Relaxed structures: Ca4Al2N

The outermost plane of Ca on both faces of a (110) film of Ca4Al2N was replaced by Mg, Sr or Ba. The film has 35 atoms in its cell. They relaxed, at the in-plane lattice that an earlier step gave it.

A (110) film of Ca4Al2N, about 8 Å thick (on the ordered crystal's own axes), relaxed in PBEsol:
35
Lattice="6.7748 0 0 -3.3874 14.1923 0 0 0 19.7748" pbc="T T F"
Ca 5.108 4.99 6.143
Ca -1.721 9.202 6.143
Ca 1.683 0.548 6.585
Ca 1.704 13.645 6.585
Al 1.646 4.01 6.741
N -1.694 7.096 6.659
Al 1.741 10.183 6.741
N 0 0 8.06
Ca 0.011 7.089 8.124
Ca 3.377 7.103 8.124
Al 3.378 2.687 8.23
Al 0.009 11.505 8.23
Ca -0.37 2.327 8.288
Ca 3.758 11.865 8.288
Ca 1.694 0.222 9.887
Al 5.081 4.581 9.887
Ca 1.694 4.794 9.887
N 1.694 7.096 9.887
Ca 1.694 9.399 9.887
Al -1.694 9.611 9.887
Ca 1.694 13.97 9.887
Ca 3.758 2.327 11.487
Al 0.009 2.687 11.545
Al 3.378 11.505 11.545
Ca -0.37 11.865 11.487
N 3.387 0 11.715
Ca 0.011 7.103 11.651
Ca 3.377 7.089 11.651
Al 1.741 4.01 13.034
Al 1.646 10.183 13.034
N -1.694 7.096 13.115
Ca 1.704 0.548 13.19
Ca 1.683 13.645 13.19
Ca 5.054 4.99 13.632
Ca -1.666 9.202 13.632

A (110) film of Ca4Al2N, about 8 Å thick (on the ordered crystal's own axes), relaxed in r2SCAN:
35
Lattice="6.7748 0 0 -3.3874 14.1923 0 0 0 19.7748" pbc="T T F"
Ca 5.137 4.993 6.055
Ca -1.75 9.199 6.055
Ca 1.689 0.543 6.561
N -1.694 7.096 6.608
Ca 1.699 13.649 6.561
Al 1.665 4.001 6.686
Al 1.722 10.192 6.686
N 0 0 8.054
Ca 0.006 7.107 8.099
Ca 3.381 7.085 8.099
Al 3.383 2.708 8.196
Al 0.004 11.485 8.196
Ca -0.354 2.337 8.265
Ca 3.742 11.855 8.265
Ca 1.694 0.205 9.887
Al 5.081 4.567 9.887
Ca 1.694 4.794 9.887
N 1.694 7.096 9.887
Ca 1.694 9.398 9.887
Al -1.694 9.625 9.887
Ca 1.694 13.987 9.887
Ca 3.742 2.337 11.51
Ca -0.354 11.855 11.51
Al 0.004 2.708 11.579
Al 3.383 11.485 11.579
N 3.387 0 11.721
Ca 0.006 7.085 11.676
Ca 3.381 7.107 11.676
Al 1.722 4.001 13.089
Al 1.665 10.192 13.089
Ca 1.699 0.543 13.214
N -1.694 7.096 13.167
Ca 1.689 13.649 13.214
Ca 5.025 4.993 13.72
Ca -1.637 9.199 13.72

A (110) film of Ca4Al2N, about 8 Å thick (on the ordered crystal's own axes), with Mg for the outermost Ca, relaxed in PBEsol:
35
Lattice="6.7748 0 0 -3.3874 14.1923 0 0 0 20.4863" pbc="T T F"
Ca 1.708 0.469 6.948
Ca 1.679 13.723 6.948
Mg 4.756 5.101 7.046
Mg -1.369 9.092 7.046
Al 1.811 4.072 7.126
Al 1.577 10.12 7.126
N -1.694 7.096 7.188
N 0 0 8.392
Ca 0.096 6.83 8.451
Ca 3.291 7.362 8.451
Ca -0.284 2.377 8.566
Al 3.431 2.585 8.602
Al -0.044 11.607 8.602
Ca 3.671 11.816 8.566
Ca 1.694 0.099 10.243
Al 5.081 4.507 10.243
Ca 1.694 4.777 10.243
N 1.694 7.096 10.243
Ca 1.694 9.415 10.243
Al -1.694 9.686 10.243
Ca 1.694 14.093 10.243
Ca 3.671 2.377 11.92
Al -0.044 2.585 11.885
Al 3.431 11.607 11.885
Ca -0.284 11.816 11.92
Ca 3.291 6.83 12.035
Ca 0.096 7.362 12.035
N 3.387 0 12.095
N -1.694 7.096 13.298
Al 1.577 4.072 13.36
Mg 5.406 5.101 13.44
Mg -2.019 9.092 13.44
Al 1.811 10.12 13.36
Ca 1.679 0.469 13.539
Ca 1.708 13.723 13.539

A (110) film of Ca4Al2N, about 8 Å thick (on the ordered crystal's own axes), with Mg for the outermost Ca, relaxed in r2SCAN:
35
Lattice="6.7748 0 0 -3.3874 14.1923 0 0 0 20.4863" pbc="T T F"
Ca 1.715 0.501 6.918
Ca 1.673 13.692 6.918
Mg 4.716 5.124 6.983
Mg -1.328 9.068 6.983
Al 1.801 4.032 7.053
N -1.694 7.096 7.149
Al 1.587 10.161 7.053
N 0 0 8.376
Ca 0.092 6.806 8.435
Ca 3.296 7.386 8.435
Ca -0.297 2.381 8.53
Ca 3.684 11.811 8.53
Al 3.423 2.629 8.58
Al -0.036 11.563 8.58
Ca 1.694 0.096 10.243
Al 5.081 4.489 10.243
Ca 1.694 4.774 10.243
N 1.694 7.096 10.243
Ca 1.694 9.418 10.243
Al -1.694 9.703 10.243
Ca 1.694 14.096 10.243
Al -0.036 2.629 11.906
Al 3.423 11.563 11.906
Ca 3.684 2.381 11.956
Ca -0.297 11.811 11.956
N 3.387 0 12.11
Ca 3.296 6.806 12.052
Ca 0.092 7.386 12.052
N -1.694 7.096 13.337
Al 1.587 4.032 13.434
Al 1.801 10.161 13.434
Mg 5.446 5.124 13.504
Mg -2.059 9.068 13.504
Ca 1.673 0.501 13.568
Ca 1.715 13.692 13.568

A (110) film of Ca4Al2N, about 8 Å thick (on the ordered crystal's own axes), with Sr for the outermost Ca, relaxed in PBEsol:
35
Lattice="6.7748 0 0 -3.3874 14.1923 0 0 0 20.4863" pbc="T T F"
Sr 5.097 4.899 6.286
Sr -1.71 9.294 6.286
Ca 1.682 0.524 6.937
Ca 1.706 13.668 6.937
N -1.694 7.096 6.99
Al 1.681 3.957 7.087
Al 1.707 10.235 7.087
N 0 0 8.415
Ca -0.007 7.08 8.467
Ca 3.395 7.112 8.467
Al 3.385 2.648 8.606
Al 0.003 11.544 8.606
Ca -0.353 2.32 8.651
Ca 3.741 11.873 8.651
Ca 1.694 0.205 10.243
Al 5.081 4.564 10.243
Ca 1.694 4.795 10.243
N 1.694 7.096 10.243
Ca 1.694 9.397 10.243
Al -1.694 9.628 10.243
Ca 1.694 13.987 10.243
Ca 3.741 2.32 11.835
Ca -0.353 11.873 11.835
Al 0.003 2.648 11.88
Al 3.385 11.544 11.88
Ca -0.007 7.112 12.019
Ca 3.395 7.08 12.019
N 3.387 0 12.071
Al 1.707 3.957 13.4
Al 1.681 10.235 13.4
Ca 1.706 0.524 13.549
N -1.694 7.096 13.496
Ca 1.682 13.668 13.549
Sr 5.065 4.899 14.2
Sr -1.678 9.294 14.2

A (110) film of Ca4Al2N, about 8 Å thick (on the ordered crystal's own axes), with Sr for the outermost Ca, relaxed in r2SCAN:
35
Lattice="6.7748 0 0 -3.3874 14.1923 0 0 0 20.4863" pbc="T T F"
Sr 5.124 4.903 6.186
Sr -1.736 9.289 6.186
Ca 1.687 0.523 6.913
N -1.694 7.096 6.934
Ca 1.7 13.67 6.913
Al 1.705 3.95 7.032
Al 1.683 10.242 7.032
N 0 0 8.409
Ca -0.011 7.097 8.438
Ca 3.399 7.095 8.438
Ca -0.337 2.331 8.627
Al 3.39 2.669 8.574
Al -0.002 11.523 8.574
Ca 3.725 11.862 8.627
Ca 1.694 0.187 10.243
Al 5.081 4.551 10.243
Ca 1.694 4.796 10.243
N 1.694 7.096 10.243
Ca 1.694 9.396 10.243
Al -1.694 9.641 10.243
Ca 1.694 14.005 10.243
Ca 3.725 2.331 11.859
Al -0.002 2.669 11.912
Al 3.39 11.523 11.912
Ca -0.337 11.862 11.859
Ca -0.011 7.095 12.048
Ca 3.399 7.097 12.048
N 3.387 0 12.077
Al 1.683 3.95 13.455
Al 1.705 10.242 13.455
Ca 1.7 0.523 13.574
N -1.694 7.096 13.552
Ca 1.687 13.67 13.574
Sr 5.038 4.903 14.3
Sr -1.651 9.289 14.3

A (110) film of Ca4Al2N, about 8 Å thick (on the ordered crystal's own axes), with Ba for the outermost Ca, relaxed in PBEsol:
35
Lattice="6.7748 0 0 -3.3874 14.1923 0 0 0 20.4863" pbc="T T F"
Ba 5.097 4.88 6.055
Ba -1.71 9.313 6.055
Ca 1.686 0.533 6.936
N -1.694 7.096 6.939
Ca 1.702 13.659 6.936
Al 1.71 3.943 7.097
Al 1.678 10.249 7.097
N 0 0 8.407
Ca -0.019 7.086 8.472
Ca 3.407 7.106 8.472
Ca -0.36 2.319 8.635
Al 3.386 2.637 8.634
Al 0.002 11.555 8.634
Ca 3.747 11.874 8.635
Ca 1.694 0.204 10.243
Al 5.081 4.559 10.243
Ca 1.694 4.786 10.243
N 1.694 7.096 10.243
Ca 1.694 9.406 10.243
Al -1.694 9.633 10.243
Ca 1.694 13.988 10.243
Ca 3.747 2.319 11.852
Al 0.002 2.637 11.852
Al 3.386 11.555 11.852
Ca -0.36 11.874 11.852
Ca -0.019 7.106 12.014
Ca 3.407 7.086 12.014
N 3.387 0 12.079
Al 1.678 3.943 13.389
Al 1.71 10.249 13.389
N -1.694 7.096 13.547
Ca 1.702 0.533 13.551
Ca 1.686 13.659 13.551
Ba 5.065 4.88 14.431
Ba -1.677 9.313 14.431

A (110) film of Ca4Al2N, about 8 Å thick (on the ordered crystal's own axes), with Ba for the outermost Ca, relaxed in r2SCAN:
35
Lattice="6.7748 0 0 -3.3874 14.1923 0 0 0 20.4863" pbc="T T F"
Ba 5.122 4.89 5.938
Ba -1.735 9.302 5.938
Ca 1.691 0.531 6.911
N -1.694 7.096 6.876
Ca 1.696 13.661 6.911
Al 1.736 3.929 7.041
Al 1.652 10.263 7.041
N 0 0 8.401
Ca -0.024 7.104 8.44
Ca 3.412 7.089 8.44
Ca -0.346 2.33 8.61
Al 3.39 2.659 8.607
Al -0.003 11.533 8.607
Ca 3.734 11.862 8.61
Ca 1.694 0.189 10.243
Al 5.081 4.543 10.243
Ca 1.694 4.789 10.243
N 1.694 7.096 10.243
Ca 1.694 9.404 10.243
Al -1.694 9.649 10.243
Ca 1.694 14.003 10.243
Ca 3.734 2.33 11.877
Al -0.003 2.659 11.879
Al 3.39 11.533 11.879
Ca -0.346 11.862 11.877
Ca -0.024 7.089 12.046
Ca 3.412 7.104 12.046
N 3.387 0 12.086
Al 1.652 3.929 13.445
Al 1.736 10.263 13.445
Ca 1.696 0.531 13.575
N -1.694 7.096 13.611
Ca 1.691 13.661 13.575
Ba 5.04 4.89 14.549
Ba -1.653 9.302 14.549
